Relaxed structures from a DFT study of these cases:
- CdTiO3 (Pna21)
- perovskite CdTiO3; stress-free
- ilmenite-type CdTiO3; stress-free
- 4H hexagonal CdTiO3; stress-free
- defect-pyrochlore CdTiO3; stress-free

They can include metastable forms, forms that only their symmetry keeps from distorting, and reference structures, such as a clean host or a free molecule. Many lattices were held, and may come from another functional. Learned potentials proposed many of the starting structures, and made any amorphous part.

A crystal, started in the perovskite structure (CdTiO3), loosely relaxed in PBEsol with the lattice free:
{"group": "R3c", "cell": {"a": 5.332, "c": 13.632}, "sites": [["Cd", "6a", 0, 0, 0.0121], ["O", "18b", 0.0767, 0.3364, 0.8164], ["Ti", "6a", 0, 0, 0.2497]]}

A crystal, started in the perovskite structure (CdTiO3), relaxed in PBEsol with the lattice free:
{"group": "Pna2_1", "cell": {"a": 5.411, "b": 5.281, "c": 7.647}, "sites": [["Cd", "4a", 0.0401, 0.5105, 0.0048], ["O", "4a", 0.0303, 0.906, 0.4938], ["O", "4a", 0.1915, 0.3037, 0.2927], ["O", "4a", 0.2151, 0.2957, 0.6944], ["Ti", "4a", 0.0076, 0.9992, 0.2566]]}

A crystal, started in the perovskite structure (CdTiO3), relaxed in r2SCAN+rVV10 with the lattice free:
{"group": "Pna2_1", "cell": {"a": 5.412, "b": 5.292, "c": 7.629}, "sites": [["Cd", "4a", 0.0401, 0.5097, 0.0033], ["O", "4a", 0.029, 0.9078, 0.4948], ["O", "4a", 0.1946, 0.3021, 0.2929], ["O", "4a", 0.2123, 0.2965, 0.6966], ["Ti", "4a", 0.0059, 0.9993, 0.2547]]}

A crystal, started in the perovskite structure (CdTiO3), relaxed in LDA with the lattice free:
{"group": "Pna2_1", "cell": {"a": 5.363, "b": 5.233, "c": 7.553}, "sites": [["Cd", "4a", 0.0426, 0.5104, 0.0029], ["O", "4a", 0.031, 0.9052, 0.4956], ["O", "4a", 0.1933, 0.3046, 0.2946], ["O", "4a", 0.2104, 0.2979, 0.6952], ["Ti", "4a", 0.0052, 0.9996, 0.254]]}

A crystal, started in the ilmenite structure (CdTiO3), relaxed in PBEsol with the lattice free:
{"group": "R-3", "cell": {"a": 5.231, "c": 14.8}, "sites": [["Cd", "6c", 0, 0, 0.1366], ["O", "18f", 0.0119, 0.6225, 0.9258], ["Ti", "6c", 0, 0, 0.3505]]}

A crystal, started in the ilmenite structure (CdTiO3), loosely relaxed in r2SCAN+rVV10 with the lattice free:
{"group": "R-3", "cell": {"a": 5.236, "c": 14.794}, "sites": [["Cd", "6c", 0, 0, 0.1364], ["O", "18f", 0.0114, 0.6215, 0.9256], ["Ti", "6c", 0, 0, 0.3505]]}

A crystal, started in the ilmenite structure (CdTiO3), loosely relaxed in LDA with the lattice free:
{"group": "R-3", "cell": {"a": 5.184, "c": 14.619}, "sites": [["Cd", "6c", 0, 0, 0.1368], ["O", "18f", 0.0128, 0.6238, 0.9255], ["Ti", "6c", 0, 0, 0.3504]]}

A crystal, started in the hexagonal perovskite structure (CdTiO3), relaxed in PBEsol with the lattice free:
{"group": "Cc", "cell": {"a": 5.407, "b": 9.334, "c": 9.429, "beta": 90.17}, "sites": [["Cd", "4a", 0.0003, 0.3319, 0.2617], ["Cd", "4a", 0.4994, 0.4972, 0.0903], ["O", "4a", 0.107, 0.4984, 0.4741], ["O", "4a", 0.1943, 0.1949, 0.48], ["O", "4a", 0.1961, 0.1982, 0.9814], ["O", "4a", 0.2688, 0.3518, 0.7259], ["O", "4a", 0.3394, 0.0395, 0.2253], ["O", "4a", 0.3931, 0.3087, 0.2304], ["Ti", "4a", 0.0041, 0.3406, 0.5868], ["Ti", "4a", 0.4942, 0.1729, 0.3811]]}

A crystal, started in the hexagonal perovskite structure (CdTiO3), loosely relaxed in r2SCAN+rVV10 with the lattice free:
{"group": "Cc", "cell": {"a": 5.404, "b": 9.333, "c": 9.429, "beta": 90.11}, "sites": [["Cd", "4a", 0.0005, 0.3321, 0.2641], ["Cd", "4a", 0.4994, 0.4978, 0.0855], ["O", "4a", 0.1068, 0.4992, 0.4757], ["O", "4a", 0.1945, 0.1965, 0.4783], ["O", "4a", 0.1964, 0.1968, 0.9795], ["O", "4a", 0.2691, 0.3533, 0.7263], ["O", "4a", 0.3365, 0.0401, 0.2258], ["O", "4a", 0.3946, 0.3095, 0.2286], ["Ti", "4a", 0.0022, 0.3384, 0.5904], ["Ti", "4a", 0.4967, 0.1706, 0.3828]]}

A crystal, started in the hexagonal perovskite structure (CdTiO3), loosely relaxed in LDA with the lattice free:
{"group": "Cc", "cell": {"a": 5.35, "b": 9.242, "c": 9.336, "beta": 90.09}, "sites": [["Cd", "4a", 0.0002, 0.3325, 0.2619], ["Cd", "4a", 0.4994, 0.4983, 0.091], ["O", "4a", 0.1095, 0.4987, 0.4754], ["O", "4a", 0.1932, 0.1944, 0.4798], ["O", "4a", 0.1953, 0.1963, 0.9809], ["O", "4a", 0.2691, 0.3511, 0.7269], ["O", "4a", 0.3394, 0.0397, 0.2265], ["O", "4a", 0.3919, 0.3094, 0.2296], ["Ti", "4a", 0.0027, 0.3381, 0.5853], ["Ti", "4a", 0.4961, 0.1709, 0.3799]]}

A crystal, started in the pyrochlore structure (CdTiO3), relaxed in PBEsol with the lattice free:
{"group": "Fd-3m", "origin": 2, "cell": {"a": 9.958}, "sites": [["Cd", "16c", 0, 0, 0], ["O", "48f", 0.0834, 0.375, 0.875], ["Ti", "16d", 0, 0, 0.5]]}

A crystal, started in the pyrochlore structure (CdTiO3), loosely relaxed in r2SCAN+rVV10 with the lattice free:
{"group": "Fd-3m", "origin": 2, "cell": {"a": 9.957}, "sites": [["Cd", "16c", 0, 0, 0], ["O", "48f", 0.0835, 0.375, 0.875], ["Ti", "16d", 0, 0, 0.5]]}

A crystal, started in the pyrochlore structure (CdTiO3), loosely relaxed in LDA with the lattice free:
{"group": "Fd-3m", "origin": 2, "cell": {"a": 9.859}, "sites": [["Cd", "16c", 0, 0, 0], ["O", "48f", 0.0845, 0.375, 0.875], ["Ti", "16d", 0, 0, 0.5]]}
